Relaxed point defects in Bi14Mo5O36 (C2)

Each is one defect in a periodic cell, named by the atoms that it adds and removes. Nearby atoms may have rearranged, and its site needn't be the most stable one. Unless it was free, the lattice is the bulk crystal's, which may come from another functional.

One interstitial H atom (Bi28HMo10O72, charge -2, atomic moments summing to 0.9 μB), loosely relaxed in r2SCAN:
111
Lattice="1.4571 -5.6649 -8.5403 -1.4571 -5.6649 8.5403 -17.2408 -2.8325 -0.0618" pbc="T T T"
O -13.538 -7.724 -7.677
O -0.273 -6.523 -6.871
Bi -9.851 -8.569 -6.628
O -3.276 -7.79 -6.253
O -8.211 -7.262 -5.952
Bi -15.321 -8.446 -5.802
O -11.136 -7.272 -5.366
O -5.897 -6.179 -5.365
O -13.848 -6.942 -4.896
O -13.814 -9.842 -4.785
Bi -3.696 -5.795 -4.792
Bi -6.561 -8.194 -4.547
O 0.719 -7.196 -4.264
O 0.709 -4.363 -4.301
Bi -9.345 -5.281 -4.048
Bi -12.049 -8.58 -3.816
O -1.987 -7.026 -3.794
O -1.921 -4.147 -3.711
Bi -14.861 -11.251 -3.421
O -4.696 -7.189 -3.359
Bi -14.864 -5.58 -3.425
O -9.897 -8.975 -3.307
O -4.65 -4.4 -3.294
O -7.511 -7.098 -2.964
O -7.553 -10.04 -2.78
Bi -0.428 -5.62 -2.826
O -7.607 -4.385 -2.634
O -12.469 -4.972 -2.47
O -12.48 -10.67 -2.346
Bi -3.235 -8.592 -2.32
Bi -3.264 -2.924 -2.299
Bi -5.925 -5.634 -1.978
O -15.273 -9.118 -1.894
O -10.54 -6.872 -1.732
Bi -8.831 -8.318 -1.62
Bi -8.786 -2.91 -1.51
O -16.526 -12.349 -1.36
O -16.54 -6.615 -1.357
O -13.38 -7.152 -1.264
Mo -11.572 -11.232 -0.894
O -2.142 -10.455 -0.869
O -1.22 -7.503 -0.863
Mo -11.691 -5.614 -0.949
O -2.142 -4.762 -0.894
O -1.243 -1.8 -0.86
O -5.169 -3.572 -0.714
O -5.177 -9.155 -0.65
O -10.339 -4.381 -0.551
Mo -14.37 -2.911 -0.579
Mo -14.356 -8.43 -0.53
O -10.442 -9.946 -0.443
O -4.05 -6.753 -0.244
O -3.993 -1.227 -0.221
Mo -0.009 -8.502 -0.035
O -13.213 -4.139 0.012
Mo -0.038 -2.8 -0.017
O -13.175 -9.588 0.104
O -6.802 -6.992 0.234
O -6.776 -1.515 0.376
Mo -2.822 -11.414 0.484
Mo -2.878 -5.639 0.482
O -16.002 -10.278 0.57
O -12.088 -11.973 0.666
H -9.404 -7.613 0.701
O -16.055 -4.598 0.661
Mo -5.755 -8.309 0.816
O -11.873 -6.286 0.815
O -15.144 -7.664 0.886
Mo -5.647 -2.787 0.862
O -0.731 -3.752 1.322
O -0.663 -9.411 1.351
O -3.767 -10.334 1.483
O -6.924 -9.44 1.526
Bi -8.7 -5.804 1.543
O -3.817 -4.503 1.452
Bi -8.583 -11.295 1.587
O -6.746 -3.948 1.591
O -1.84 -6.468 1.661
Bi -11.21 -8.268 1.821
Bi -13.96 -11.437 2.227
O -4.748 -7.799 2.204
Bi -13.972 -5.768 2.213
Bi -16.821 -8.419 2.725
O -9.702 -9.976 2.886
O -9.801 -4.295 2.916
O -9.821 -7.067 3.03
O -7.322 -6.371 3.062
O -12.693 -7.259 3.168
O -12.595 -10.072 3.336
Bi -2.367 -8.478 3.33
O -12.581 -4.333 3.255
Bi -2.363 -2.797 3.337
O -15.376 -6.938 3.63
O -15.315 -9.814 3.722
Bi -5.207 -5.782 3.764
Bi -8.03 -8.18 4.125
O -0.778 -7.207 4.272
O -0.769 -4.361 4.258
Bi -10.7 -5.365 4.575
Bi -13.563 -8.623 4.693
O -3.497 -7.035 4.707
O -3.417 -4.14 4.814
O -11.332 -8.938 5.267
O -6.214 -7.147 5.251
O -6.121 -4.424 5.289
Bi -1.912 -5.648 5.711
O -8.964 -7.126 5.759
Bi -7.433 -5.617 6.604
O -16.884 -9.268 6.692
O -11.898 -6.763 6.995
O -14.841 -7.433 7.072

One interstitial H atom (Bi28HMo10O72, atomic moments summing to 0.9 μB), loosely relaxed in r2SCAN:
111
Lattice="1.4571 -5.6649 -8.5403 -1.4571 -5.6649 8.5403 -17.2408 -2.8325 -0.0618" pbc="T T T"
O -13.643 -7.708 -7.685
O -0.319 -6.598 -6.978
Bi -9.922 -8.352 -6.589
O -3.283 -7.751 -6.366
O -8.212 -7.2 -5.87
Bi -15.366 -8.464 -5.842
O -5.907 -6.154 -5.386
O -11.213 -7.197 -5.248
O -13.856 -9.917 -4.868
O -13.925 -7.015 -4.907
Bi -3.678 -5.743 -4.751
Bi -6.517 -8.126 -4.548
O 0.656 -7.276 -4.32
O 0.683 -4.421 -4.278
Bi -9.27 -5.3 -3.992
Bi -12.202 -8.648 -3.786
O -2.044 -7.099 -3.826
O -1.962 -4.186 -3.715
Bi -14.908 -11.276 -3.414
Bi -14.881 -5.676 -3.421
O -4.737 -7.137 -3.317
O -4.65 -4.391 -3.257
O -9.945 -8.878 -3.235
O -7.526 -7.099 -2.918
Bi -0.405 -5.735 -2.831
O -7.584 -4.332 -2.733
O -7.648 -10.004 -2.597
O -12.42 -10.712 -2.486
Bi -3.241 -8.571 -2.333
O -12.39 -4.953 -2.307
Bi -3.211 -2.925 -2.309
O -15.429 -9.36 -2.072
Bi -5.931 -5.59 -1.959
Bi -8.696 -2.689 -1.656
Bi -8.719 -8.39 -1.608
O -10.089 -6.289 -1.605
O -13.457 -7.667 -1.479
O -16.563 -12.322 -1.381
O -16.423 -6.983 -1.166
O -1.066 -2.018 -0.99
Mo -11.704 -11.217 -0.877
O -1.323 -7.562 -0.87
Mo -11.369 -5.275 -0.885
O -2.047 -10.424 -0.798
H -12.838 -7.319 -0.8
O -2.173 -4.811 -0.828
O -5.217 -3.519 -0.657
O -5.172 -9.264 -0.643
Mo -14.315 -2.817 -0.552
Mo -14.686 -8.854 -0.475
O -10.605 -9.889 -0.45
O -4.036 -1.086 -0.323
O -4.089 -6.854 -0.226
O -10.408 -3.927 -0.224
Mo -0.079 -8.521 -0.057
Mo -17.192 -5.813 -0.067
O -13.37 -10.103 -0.046
O -13.116 -3.953 0.119
O -6.828 -7.085 0.252
O -6.818 -1.339 0.268
O -11.959 -6.357 0.417
Mo -2.86 -11.355 0.493
O -16.091 -10.18 0.472
Mo -2.9 -5.738 0.508
O -15.952 -4.754 0.604
O -11.945 -12.036 0.81
Mo -5.74 -8.365 0.816
Mo -5.756 -2.655 0.821
O -14.869 -7.842 0.996
O -0.626 -9.383 1.403
O -0.668 -3.8 1.412
O -6.917 -9.492 1.531
O -3.831 -4.638 1.508
Bi -8.618 -11.275 1.568
O -3.747 -10.278 1.559
Bi -8.616 -5.589 1.612
O -6.925 -3.75 1.588
O -1.807 -6.537 1.672
Bi -11.334 -8.485 1.884
Bi -13.947 -11.432 2.223
O -4.808 -7.812 2.248
Bi -14.037 -5.773 2.253
O -9.668 -7.254 2.564
Bi -16.813 -8.493 2.747
O -9.776 -9.93 2.854
O -9.75 -4.313 2.953
O -7.34 -6.17 3.148
O -12.565 -9.951 3.242
O -12.566 -7.209 3.183
Bi -2.37 -8.517 3.341
O -12.612 -4.348 3.323
Bi -2.379 -2.888 3.305
O -15.31 -7.006 3.619
O -15.266 -9.905 3.778
Bi -5.139 -5.776 3.779
Bi -7.955 -8.133 3.971
O -0.77 -4.437 4.231
O -0.739 -7.277 4.29
Bi -10.84 -5.24 4.562
Bi -13.586 -8.562 4.661
O -3.454 -7.063 4.745
O -3.392 -4.199 4.855
O -6.166 -7.174 5.199
O -6.133 -4.388 5.247
O -11.414 -9.01 5.35
O -9 -7.064 5.534
Bi -1.883 -5.696 5.735
Bi -7.383 -5.597 6.569
O -16.725 -9.204 6.679
O -11.918 -6.698 7.034
O -14.808 -7.235 7.195

One interstitial Zn atom (Bi28Mo10O72Zn, charge +2), loosely relaxed in r2SCAN:
111
Lattice="1.4571 -5.6649 -8.5403 -1.4571 -5.6649 8.5403 -17.2408 -2.8325 -0.0618" pbc="T T T"
O -13.53 -7.732 -7.663
O -0.534 -6.354 -6.796
Bi -9.884 -8.403 -6.636
O -3.308 -7.799 -6.288
Bi -15.358 -8.491 -5.819
O -8.297 -7.129 -5.727
O -5.823 -6.219 -5.429
O -11.148 -7.181 -5.339
O -13.842 -7.01 -4.902
O -13.807 -9.834 -4.784
Bi -3.624 -5.82 -4.754
Bi -6.448 -8.153 -4.548
O -16.491 -7.192 -4.307
O 0.729 -7.209 -4.298
Bi -9.385 -5.473 -4.106
Bi -12.174 -8.539 -3.854
O -1.977 -7.104 -3.82
O -1.908 -4.169 -3.651
Bi -14.867 -11.315 -3.379
Bi -14.867 -5.683 -3.388
O -9.849 -8.871 -3.265
O -4.657 -7.162 -3.343
O -4.663 -4.354 -3.261
O -7.38 -7.186 -2.854
Bi -0.421 -5.709 -2.789
O -7.615 -10.112 -2.713
O -12.494 -10.626 -2.372
O -12.291 -5.034 -2.423
O -7.685 -4.651 -2.358
Bi -3.199 -8.617 -2.328
Bi -3.09 -3.008 -2.175
Bi -5.876 -5.678 -1.883
O -15.583 -9.407 -1.689
O -13.657 -7.392 -1.688
O -15.448 -3.726 -1.662
Bi -8.613 -8.479 -1.599
Bi -8.56 -2.88 -1.568
O -10.369 -6.766 -1.469
O -16.424 -6.759 -1.405
O -16.474 -12.304 -1.284
Mo -11.542 -11.268 -0.99
O -2.395 -5.063 -1.007
O -2.139 -10.519 -0.933
Mo -11.514 -5.544 -0.901
O -5.314 -9.287 -0.826
O -1.222 -7.504 -0.811
O -1.122 -1.986 -0.818
Mo -14.585 -8.407 -0.605
O -5.157 -3.493 -0.597
Mo -14.334 -2.859 -0.585
O -10.47 -9.943 -0.481
O -10.396 -4.294 -0.34
O -4.124 -1.02 -0.172
Mo -17.174 -5.825 -0.055
Mo -0.01 -8.493 0.038
O -13.115 -4.007 0.022
O -13.357 -9.462 0.145
O -3.95 -7.217 0.172
O -6.843 -1.316 0.226
O -6.673 -7.16 0.316
Mo -2.951 -11.204 0.5
O -12.246 -6.45 0.516
Mo -2.784 -5.906 0.545
O -12.113 -11.978 0.568
Mo -5.634 -8.509 0.802
O -15.232 -7.503 0.831
Mo -5.755 -2.597 0.827
O -16.084 -10.315 0.857
O -16.12 -4.774 0.912
O -0.821 -4.004 1.156
O -3.9 -9.94 1.332
O -0.754 -9.5 1.299
O -6.899 -9.63 1.366
Bi -11.591 -8.402 1.511
O -3.722 -4.807 1.508
O -6.938 -3.714 1.542
Bi -8.614 -11.252 1.631
Bi -8.499 -5.641 1.615
O -1.638 -6.594 1.735
Bi -14.037 -11.402 2.213
Bi -14.099 -5.726 2.227
O -9.847 -7.221 2.306
O -5.21 -8.005 2.596
Bi -16.805 -8.514 2.743
O -9.722 -4.256 2.835
O -12.675 -7.313 3.031
O -9.638 -9.959 3.073
O -12.493 -10.029 3.214
O -12.535 -4.248 3.241
O -7.335 -6.166 3.258
Bi -2.324 -2.828 3.321
Bi -2.287 -8.501 3.406
O -15.2 -9.873 3.726
O -15.271 -6.965 3.686
Bi -4.986 -5.742 3.769
Bi -7.15 -8.326 3.897
Zn -10.005 -8.102 3.978
O -17.917 -10.053 4.231
O -17.956 -7.189 4.218
Bi -10.797 -5.135 4.471
Bi -13.555 -8.605 4.619
O -3.348 -7.027 4.767
O -3.36 -4.172 4.811
O -11.22 -8.961 5.241
O -6.05 -4.41 5.23
O -5.961 -7.174 5.254
O -8.829 -7.472 5.453
Bi -1.829 -5.656 5.765
Bi -7.354 -5.635 6.495
O -14.919 -7.387 6.932
O -11.864 -6.753 6.862

One interstitial Zn atom (Bi28Mo10O72Zn), loosely relaxed in r2SCAN:
111
Lattice="1.4571 -5.6649 -8.5403 -1.4571 -5.6649 8.5403 -17.2408 -2.8325 -0.0618" pbc="T T T"
O -13.717 -7.648 -7.578
O -0.219 -6.637 -7.069
Bi -9.92 -8.395 -6.687
O -3.267 -7.784 -6.29
O -8.18 -7.209 -6.021
Bi -15.381 -8.45 -5.767
O -5.87 -6.183 -5.428
O -11.204 -7.235 -5.323
O -13.831 -9.852 -4.805
O -13.921 -6.933 -4.819
Bi -3.68 -5.747 -4.764
Bi -6.527 -8.161 -4.622
O 0.653 -7.204 -4.275
Bi -9.317 -5.204 -4.214
O 0.66 -4.364 -4.233
Bi -12.064 -8.659 -3.772
O -2.026 -7.052 -3.782
O -2.003 -4.179 -3.726
Bi -14.923 -11.261 -3.365
O -9.889 -8.976 -3.348
O -4.734 -7.145 -3.327
Bi -14.919 -5.607 -3.327
O -4.685 -4.369 -3.291
O -7.534 -7.076 -3.039
O -7.524 -10.019 -2.771
Bi -0.469 -5.721 -2.806
O -7.597 -4.345 -2.797
O -12.398 -10.804 -2.596
Bi -3.256 -8.567 -2.296
O -12.588 -4.974 -2.25
Bi -3.212 -2.937 -2.293
Bi -5.944 -5.617 -2.023
O -15.55 -9.331 -1.903
Bi -8.647 -8.448 -1.774
O -10.342 -6.577 -1.789
Bi -8.672 -2.8 -1.66
O -13.477 -7.582 -1.424
O -16.48 -12.346 -1.282
O -0.947 -2.176 -1.123
Mo -11.748 -11.393 -0.98
Mo -11.461 -5.476 -0.951
O -2.159 -10.522 -0.878
O -1.248 -7.562 -0.914
O -2.177 -4.824 -0.854
O -16.214 -7.062 -0.74
O -5.173 -3.589 -0.659
O -10.588 -10.12 -0.577
O -5.106 -9.248 -0.629
Mo -14.509 -8.68 -0.572
Mo -14.437 -2.73 -0.498
O -10.407 -4.14 -0.428
O -13.429 -10.061 -0.296
O -4.095 -6.817 -0.217
O -4.028 -1.208 -0.209
Mo -0.037 -8.486 -0.009
Mo -17.216 -5.823 0.056
O -6.813 -7.095 0.248
O -13.214 -3.806 0.159
O -6.755 -1.434 0.285
Mo -2.855 -11.404 0.506
Mo -2.913 -5.7 0.517
O -16.107 -10.188 0.631
O -11.95 -6.253 0.558
O -12.136 -12.085 0.704
Mo -5.703 -8.351 0.819
O -16.116 -4.695 0.833
Mo -5.66 -2.717 0.838
Bi -10.376 -8.362 1.222
O -14.538 -8.071 1.224
O -0.714 -9.406 1.358
O -0.853 -3.797 1.431
Bi -8.478 -11.338 1.466
O -6.848 -9.512 1.529
O -3.838 -4.589 1.525
O -3.694 -10.335 1.616
Bi -8.531 -5.554 1.611
O -6.85 -3.808 1.596
O -1.843 -6.547 1.65
Zn -12.775 -8.517 2.015
Bi -14.066 -11.486 2.3
O -4.771 -7.805 2.252
Bi -14.113 -5.709 2.339
O -9.664 -9.92 2.672
Bi -16.838 -8.501 2.824
O -9.717 -6.992 2.834
O -9.746 -4.252 2.872
O -7.271 -6.155 3.154
O -12.575 -4.319 3.237
O -12.763 -10.008 3.399
Bi -2.382 -8.507 3.355
O -12.767 -7.09 3.425
Bi -2.374 -2.878 3.358
O -15.451 -6.94 3.663
Bi -5.096 -5.738 3.795
O -15.371 -9.801 3.921
Bi -7.884 -8.095 4.042
O -0.779 -7.218 4.323
O -0.802 -4.398 4.313
Bi -10.832 -5.41 4.362
O -3.475 -7.058 4.777
Bi -13.599 -8.524 4.899
O -3.414 -4.174 4.869
O -6.171 -7.148 5.234
O -11.387 -8.987 5.279
O -6.099 -4.389 5.266
O -8.952 -7.097 5.633
Bi -1.922 -5.695 5.786
Bi -7.372 -5.575 6.579
O -16.864 -9.274 6.842
O -12.081 -6.977 6.983
O -14.981 -7.188 7.099

One interstitial Zn atom (Bi28Mo10O72Zn, charge -2), loosely relaxed in r2SCAN:
111
Lattice="1.4571 -5.6649 -8.5403 -1.4571 -5.6649 8.5403 -17.2408 -2.8325 -0.0618" pbc="T T T"
O -13.625 -7.673 -7.687
O -0.428 -6.345 -6.823
Bi -9.841 -8.558 -6.512
O -3.318 -7.866 -6.302
Bi -15.353 -8.45 -5.8
O -5.957 -6.346 -5.575
O -8.47 -7.303 -5.385
O -11.245 -7.3 -5.34
O -13.897 -6.972 -4.888
Bi -3.845 -5.766 -4.877
O -13.848 -9.854 -4.81
Bi -6.649 -8.235 -4.551
O -16.507 -7.194 -4.338
O 0.679 -7.183 -4.298
Bi -9.283 -5.433 -4.085
O -2.051 -7.011 -3.892
Bi -12.126 -8.643 -3.797
O -1.98 -4.124 -3.803
Bi -14.906 -11.277 -3.418
O -4.744 -7.113 -3.364
Bi -14.887 -5.627 -3.402
O -9.955 -9.025 -3.263
O -4.7 -4.391 -3.323
Bi -0.471 -5.635 -2.879
O -7.445 -7.138 -2.828
O -7.579 -10.04 -2.735
O -7.566 -4.411 -2.657
O -12.593 -10.691 -2.371
Bi -3.244 -8.536 -2.38
Bi -3.207 -2.928 -2.352
O -12.543 -5.018 -2.338
Bi -5.907 -5.666 -1.95
O -15.486 -9.281 -1.808
Bi -8.756 -8.51 -1.644
O -10.505 -6.787 -1.614
Bi -8.753 -2.85 -1.612
O -13.46 -7.409 -1.472
O -16.469 -12.279 -1.376
O -16.55 -6.62 -1.407
O -2.061 -10.428 -0.988
Mo -11.665 -11.291 -0.924
O -1.177 -7.467 -0.925
Mo -11.624 -5.615 -0.896
O -2.117 -4.799 -0.92
O -1.246 -1.808 -0.78
O -5.216 -9.187 -0.734
O -5.038 -3.479 -0.71
Mo -14.446 -8.541 -0.556
O -10.576 -9.968 -0.506
Mo -14.374 -2.877 -0.539
O -10.506 -4.332 -0.442
O -3.888 -6.902 -0.325
O -4.051 -0.922 -0.159
Mo 0.007 -8.463 -0.051
Mo -0.025 -2.843 -0.02
O -13.292 -9.706 0.119
O -13.245 -4.073 0.133
O -6.816 -1.479 0.246
O -6.537 -7.083 0.446
Mo -2.81 -11.164 0.462
Mo -2.752 -5.738 0.456
O -12.09 -12.001 0.688
O -16.033 -10.276 0.698
O -12.08 -6.39 0.679
O -16.06 -4.654 0.711
O -15.135 -7.634 0.83
Mo -5.699 -2.76 0.797
Mo -5.274 -8.273 0.872
O -0.722 -9.443 1.24
Zn -8.199 -8.969 1.188
Bi -8.7 -11.631 1.278
O -3.667 -9.863 1.329
O -0.735 -3.807 1.296
O -3.717 -4.66 1.437
O -6.797 -3.978 1.413
Bi -8.6 -6.046 1.536
O -1.629 -6.518 1.6
O -6.347 -9.258 1.945
Bi -11.293 -8.523 1.968
Bi -14.007 -11.456 2.229
O -4.312 -7.467 2.212
Bi -14.028 -5.8 2.219
Bi -16.792 -8.46 2.749
O -9.789 -10.135 2.788
O -9.765 -4.367 2.899
O -9.918 -7.134 2.998
O -12.71 -7.317 3.173
O -7.365 -6.253 3.216
O -12.556 -10.053 3.281
Bi -2.35 -8.412 3.309
O -12.581 -4.386 3.272
Bi -2.401 -2.774 3.281
O -15.261 -9.869 3.747
O -15.331 -6.968 3.679
Bi -5.143 -5.743 3.763
O -17.96 -9.983 4.222
Bi -7.932 -8.178 4.177
O -0.764 -4.335 4.226
Bi -10.741 -5.444 4.474
Bi -13.554 -8.638 4.734
O -3.438 -6.99 4.751
O -3.399 -4.128 4.755
O -11.339 -8.977 5.245
O -6.135 -7.19 5.21
O -6.09 -4.409 5.296
Bi -1.881 -5.6 5.707
O -8.968 -7.125 5.757
Bi -7.382 -5.52 6.664
O -16.872 -9.268 6.755
O -11.971 -6.781 6.906
O -14.835 -7.396 7.107

One interstitial Zn atom (Bi28Mo10O72Zn, charge -4), loosely relaxed in r2SCAN:
111
Lattice="1.4571 -5.6649 -8.5403 -1.4571 -5.6649 8.5403 -17.2408 -2.8325 -0.0618" pbc="T T T"
O -13.46 -7.881 -7.381
O -0.262 -6.669 -7.133
Bi -10.009 -8.515 -6.595
Bi -15.309 -8.434 -5.811
O -8.487 -7.314 -5.643
O -5.976 -6.201 -5.646
O -11.287 -7.334 -5.276
O -13.977 -6.939 -4.857
Bi -3.856 -5.646 -4.855
O -13.927 -9.868 -4.809
Bi -6.636 -8.198 -4.644
O 0.608 -7.197 -4.27
O 0.565 -4.428 -4.315
Bi -9.353 -5.452 -4.032
O -2.075 -7.021 -3.932
Bi -12.063 -8.732 -3.71
O -2.085 -4.2 -3.703
O -4.784 -7.141 -3.46
Bi -14.886 -11.252 -3.42
Bi -14.871 -5.519 -3.378
O -9.964 -9.059 -3.347
O -4.847 -4.373 -3.318
O -7.528 -10.016 -3.103
O -7.508 -7.098 -3.028
Bi -0.501 -5.766 -2.901
O -12.632 -10.865 -2.556
O -7.672 -4.457 -2.603
O -12.633 -5.125 -2.505
Bi -3.23 -8.453 -2.4
Bi -3.291 -2.877 -2.332
Zn -8.626 -8.485 -2.1
O -15.418 -9.122 -1.979
Bi -5.963 -5.744 -1.996
O -10.704 -6.908 -1.689
Bi -8.791 -2.862 -1.647
O -0.921 -7.875 -1.397
O -13.49 -7.291 -1.242
O -16.464 -6.583 -1.17
O -1.28 -1.769 -1.149
Mo -11.841 -11.456 -0.964
O -3.52 -6.256 -1.013
Mo -11.745 -5.709 -0.994
O -16.435 -12.797 -0.923
O -2.112 -10.355 -0.844
O -10.751 -10.157 -0.684
O -10.589 -4.405 -0.666
O -5.072 -8.899 -0.57
Mo -14.479 -8.583 -0.557
O -5.144 -3.609 -0.565
O -1.867 -4.199 -0.537
Mo -14.616 -2.885 -0.533
O -4.074 -1.074 -0.393
O -13.323 -9.829 -0.109
Mo 0 -8.6 -0.052
O -13.426 -4.129 -0.143
Mo -0.152 -2.706 -0.062
O -6.861 -1.335 0.089
O -16.201 -4.283 0.31
Mo -2.846 -11.391 0.399
O -15.916 -10.396 0.379
Bi -8.219 -8.695 0.443
Mo -2.581 -5.585 0.361
O -5.979 -6.464 0.746
O -12.015 -6.313 0.733
O -12.107 -12.03 0.784
Mo -5.87 -2.66 0.751
O -1.149 -6.468 0.918
Mo -5.189 -8.006 0.993
O -15.094 -7.889 0.988
Bi -8.847 -11.463 1.369
O -0.732 -9.251 1.448
O -3.514 -7.469 1.359
O -7.098 -3.736 1.44
O -3.68 -10.372 1.559
Bi -8.665 -5.777 1.56
O -0.396 -3.471 1.558
O -3.407 -4.814 1.719
Bi -11.148 -8.489 1.798
O -4.833 -2.188 2.117
Bi -14.024 -11.523 2.243
Bi -13.992 -5.876 2.193
O -5.648 -8.673 2.61
Bi -16.805 -8.376 2.716
O -9.898 -4.357 2.761
O -9.867 -10.139 2.853
O -9.885 -7.113 2.887
O -12.737 -7.334 3.141
O -7.473 -6.113 3.245
O -12.688 -4.408 3.228
Bi -2.392 -8.608 3.341
Bi -2.368 -2.865 3.256
O -12.654 -10.155 3.355
O -15.377 -9.826 3.728
O -15.369 -6.95 3.678
Bi -5.168 -5.671 3.818
Bi -7.921 -8.121 4.025
O -0.904 -7.204 4.236
O -0.833 -4.338 4.235
Bi -10.748 -5.366 4.483
Bi -13.535 -8.672 4.691
O -3.619 -7.056 4.732
O -3.508 -4.181 4.704
O -11.336 -8.982 5.174
O -6.29 -7.091 5.273
O -6.1 -4.371 5.282
O -9.005 -7.136 5.704
Bi -1.918 -5.715 5.673
O -16.819 -9.172 6.44
Bi -7.53 -5.517 6.539
O -12.208 -7.043 6.95
O -15.079 -7.246 7.334

One interstitial Zn atom (Bi28Mo10O72Zn, charge -3, atomic moments summing to 0.9 μB), loosely relaxed in r2SCAN:
111
Lattice="1.4571 -5.6649 -8.5403 -1.4571 -5.6649 8.5403 -17.2408 -2.8325 -0.0618" pbc="T T T"
O -13.625 -7.69 -7.676
O -0.434 -6.321 -6.808
Bi -9.818 -8.59 -6.488
O -3.276 -7.821 -6.322
Bi -15.357 -8.446 -5.794
O -5.965 -6.354 -5.575
O -8.477 -7.309 -5.37
O -11.247 -7.317 -5.335
O -13.901 -6.961 -4.888
Bi -3.896 -5.725 -4.898
O -13.852 -9.854 -4.807
Bi -6.669 -8.262 -4.56
O 0.679 -7.177 -4.295
O 0.731 -4.357 -4.279
Bi -9.285 -5.455 -4.082
O -2.046 -7.002 -3.891
Bi -12.117 -8.653 -3.786
O -1.981 -4.108 -3.807
Bi -14.905 -11.272 -3.419
O -4.74 -7.117 -3.383
Bi -14.894 -5.617 -3.411
O -4.707 -4.381 -3.309
O -9.969 -9.041 -3.248
Bi -0.487 -5.629 -2.892
O -7.438 -7.17 -2.812
O -7.581 -10.059 -2.736
O -7.594 -4.461 -2.588
O -12.604 -10.688 -2.361
Bi -3.244 -8.527 -2.41
O -12.541 -5.025 -2.358
Bi -3.231 -2.934 -2.355
Bi -5.919 -5.727 -1.909
O -15.466 -9.255 -1.818
Bi -8.765 -8.534 -1.634
O -10.526 -6.813 -1.613
Bi -8.748 -2.864 -1.599
O -16.454 -12.275 -1.371
O -13.45 -7.375 -1.446
O -16.587 -6.583 -1.422
O -2.044 -10.4 -0.999
Mo -11.677 -11.317 -0.922
O -1.168 -7.467 -0.946
Mo -11.642 -5.63 -0.901
O -2.128 -4.798 -0.927
O -5.3 -9.188 -0.747
O -5.032 -3.474 -0.688
O -1.269 -1.764 -0.749
Mo -14.436 -8.529 -0.551
O -10.559 -10.013 -0.512
O -10.521 -4.343 -0.472
Mo -14.381 -2.884 -0.538
O -3.883 -6.9 -0.318
O -4.042 -0.891 -0.193
Mo 0.008 -8.459 -0.058
Mo -0.042 -2.815 -0.018
O -13.284 -9.688 0.13
O -13.251 -4.088 0.116
O -6.807 -1.445 0.245
Mo -2.797 -11.153 0.446
O -6.518 -6.942 0.409
Mo -2.754 -5.729 0.46
O -12.11 -12.003 0.692
O -16.029 -10.272 0.681
O -12.068 -6.388 0.697
O -16.062 -4.645 0.711
Mo -5.251 -8.254 0.846
O -15.155 -7.626 0.821
Mo -5.69 -2.726 0.806
O -0.719 -9.439 1.238
Zn -8.128 -8.995 1.193
Bi -8.706 -11.613 1.286
O -3.674 -9.856 1.289
O -0.743 -3.797 1.288
Bi -8.53 -6.201 1.422
O -3.701 -4.655 1.461
O -6.777 -3.922 1.464
O -1.615 -6.526 1.582
O -6.351 -9.245 2.001
Bi -11.238 -8.518 1.968
Bi -13.992 -11.465 2.235
O -4.312 -7.451 2.243
Bi -14.015 -5.814 2.223
O -9.785 -10.148 2.803
Bi -16.792 -8.46 2.757
O -9.778 -4.341 2.939
O -9.897 -7.154 3.038
O -12.706 -7.33 3.168
O -7.356 -6.314 3.178
O -12.558 -10.088 3.306
Bi -2.377 -8.388 3.301
O -12.592 -4.399 3.28
Bi -2.408 -2.745 3.274
O -15.265 -9.858 3.746
O -15.33 -6.964 3.681
Bi -5.173 -5.771 3.72
O -17.962 -9.975 4.208
Bi -7.928 -8.2 4.178
O -0.762 -4.327 4.221
Bi -10.717 -5.473 4.469
Bi -13.528 -8.651 4.734
O -3.437 -6.97 4.751
O -3.39 -4.101 4.755
O -11.32 -8.984 5.242
O -6.131 -7.198 5.197
O -6.086 -4.414 5.287
Bi -1.899 -5.584 5.701
O -8.955 -7.145 5.773
Bi -7.368 -5.513 6.667
O -16.883 -9.27 6.754
O -12.016 -6.827 6.898
O -14.85 -7.395 7.11
